Relaxed structures: Ba3SrMg8

One point defect at a time was put into Ba3SrMg8: Mg vacancy (site 1 of 4); Sr-on-Ba antisite (next to 1 Ba, 12 Mg and 3 Sr); Sr-on-Ba antisite (next to 3 Ba, 12 Mg and 1 Sr). The perfect cell has 36 atoms. Its lattice was held, and the atoms relaxed.

Ba3SrMg8 (P3m1), relaxed in r2SCAN:
{"group": "P3m1", "cell": {"a": 6.614, "c": 10.541}, "sites": [["Ba", "1a", 0, 0, 0], ["Ba", "1a", 0, 0, 0.61], ["Ba", "1c", "2/3", "1/3", 0.4982], ["Mg", "1b", "1/3", "2/3", 0.0558], ["Mg", "1b", "1/3", "2/3", 0.5566], ["Mg", "3d", 0.0087, 0.5043, 0.8085], ["Mg", "3d", 0.1721, 0.3443, 0.3039], ["Sr", "1c", "2/3", "1/3", 0.114]]}

Ba3SrMg8 (P3m1), relaxed in PBEsol:
{"group": "P3m1", "cell": {"a": 6.506, "c": 10.436}, "sites": [["Ba", "1a", 0, 0, 0.6109], ["Ba", "1a", 0, 0, 0.9988], ["Ba", "1c", "2/3", "1/3", 0.4981], ["Mg", "1b", "1/3", "2/3", 0.0558], ["Mg", "1b", "1/3", "2/3", 0.5564], ["Mg", "3d", 0.0052, 0.5026, 0.8082], ["Mg", "3d", 0.1701, 0.3402, 0.3041], ["Sr", "1c", "2/3", "1/3", 0.1149]]}

A neutral Mg vacancy (site 1 of 4) in Ba3SrMg8 (P3m1), 36-atom cell, relaxed in r2SCAN:
{"group": "P31m", "cell": {"a": 11.456, "c": 10.541}, "sites": [["Ba", "3c", 0, 0.3334, 0.4968], ["Ba", "3c", 0, 0.6635, 0.9986], ["Ba", "3c", 0, 0.6715, 0.6103], ["Mg", "1a", 0, 0, 0.0547], ["Mg", "2b", "1/3", "2/3", 0.0561], ["Mg", "2b", "1/3", "2/3", 0.5569], ["Mg", "3c", 0, 0.164, 0.8164], ["Mg", "3c", 0, 0.8388, 0.2967], ["Mg", "6d", 0.1697, 0.5032, 0.8068], ["Mg", "6d", 0.1714, 0.6668, 0.3054], ["Sr", "3c", 0, 0.334, 0.1163]]}

A neutral Mg vacancy (site 1 of 4) in Ba3SrMg8 (P3m1), 36-atom cell, relaxed in PBEsol:
{"group": "P31m", "cell": {"a": 11.27, "c": 10.436}, "sites": [["Ba", "3c", 0, 0.3339, 0.4967], ["Ba", "3c", 0, 0.6641, 0.9976], ["Ba", "3c", 0, 0.6709, 0.6115], ["Mg", "1a", 0, 0, 0.0551], ["Mg", "2b", "1/3", "2/3", 0.0561], ["Mg", "2b", "1/3", "2/3", 0.5566], ["Mg", "3c", 0, 0.1647, 0.8137], ["Mg", "3c", 0, 0.8372, 0.2994], ["Mg", "6d", 0.1683, 0.502, 0.8065], ["Mg", "6d", 0.1695, 0.6669, 0.3054], ["Sr", "3c", 0, 0.3339, 0.1166]]}

A neutral Sr-on-Ba antisite (next to 1 Ba, 12 Mg and 3 Sr) in Ba3SrMg8 (P3m1), 36-atom cell, relaxed in r2SCAN:
{"group": "P31m", "cell": {"a": 11.456, "c": 10.541}, "sites": [["Ba", "1a", 0, 0, 0.6099], ["Ba", "2b", "1/3", "2/3", 0.0011], ["Ba", "2b", "1/3", "2/3", 0.6117], ["Ba", "3c", 0, 0.6663, 0.4981], ["Mg", "3c", 0, 0.169, 0.3002], ["Mg", "3c", 0, 0.3295, 0.0558], ["Mg", "3c", 0, 0.3324, 0.5565], ["Mg", "3c", 0, 0.4938, 0.8091], ["Mg", "6d", 0.1612, 0.4936, 0.3042], ["Mg", "6d", 0.1621, 0.33, 0.8096], ["Sr", "1a", 0, 0, 0.996], ["Sr", "3c", 0, 0.6672, 0.1139]]}

A neutral Sr-on-Ba antisite (next to 1 Ba, 12 Mg and 3 Sr) in Ba3SrMg8 (P3m1), 36-atom cell, relaxed in PBEsol:
{"group": "P31m", "cell": {"a": 11.27, "c": 10.436}, "sites": [["Ba", "1a", 0, 0, 0.6109], ["Ba", "2b", "1/3", "2/3", 0.6123], ["Ba", "2b", "1/3", "2/3", 0.9997], ["Ba", "3c", 0, 0.6663, 0.498], ["Mg", "3c", 0, 0.1677, 0.3011], ["Mg", "3c", 0, 0.3303, 0.0559], ["Mg", "3c", 0, 0.3325, 0.5563], ["Mg", "3c", 0, 0.4964, 0.8087], ["Mg", "6d", 0.1634, 0.496, 0.3044], ["Mg", "6d", 0.1638, 0.3309, 0.8089], ["Sr", "1a", 0, 0, 0.9952], ["Sr", "3c", 0, 0.6671, 0.1149]]}

A neutral Sr-on-Ba antisite (next to 3 Ba, 12 Mg and 1 Sr) in Ba3SrMg8 (P3m1), 36-atom cell, relaxed in r2SCAN:
{"group": "P31m", "cell": {"a": 11.456, "c": 10.541}, "sites": [["Ba", "2b", "1/3", "2/3", 0.4984], ["Ba", "3c", 0, 0.3336, 0.0004], ["Ba", "3c", 0, 0.3353, 0.6103], ["Mg", "3c", 0, 0.5078, 0.304], ["Mg", "3c", 0, 0.6679, 0.0556], ["Mg", "3c", 0, 0.6706, 0.5565], ["Mg", "3c", 0, 0.8317, 0.805], ["Mg", "6d", 0.1611, 0.8312, 0.305], ["Mg", "6d", 0.1626, 0.6679, 0.809], ["Sr", "1a", 0, 0, 0.1151], ["Sr", "1a", 0, 0, 0.4945], ["Sr", "2b", "1/3", "2/3", 0.1148]]}

A neutral Sr-on-Ba antisite (next to 3 Ba, 12 Mg and 1 Sr) in Ba3SrMg8 (P3m1), 36-atom cell, relaxed in PBEsol:
{"group": "P31m", "cell": {"a": 11.27, "c": 10.436}, "sites": [["Ba", "2b", "1/3", "2/3", 0.4983], ["Ba", "3c", 0, 0.3337, 0.9992], ["Ba", "3c", 0, 0.3352, 0.6112], ["Mg", "3c", 0, 0.5049, 0.3044], ["Mg", "3c", 0, 0.6678, 0.0557], ["Mg", "3c", 0, 0.67, 0.5563], ["Mg", "3c", 0, 0.8328, 0.8051], ["Mg", "6d", 0.1633, 0.8323, 0.305], ["Mg", "6d", 0.1644, 0.6678, 0.8086], ["Sr", "1a", 0, 0, 0.1157], ["Sr", "1a", 0, 0, 0.4941], ["Sr", "2b", "1/3", "2/3", 0.1157]]}
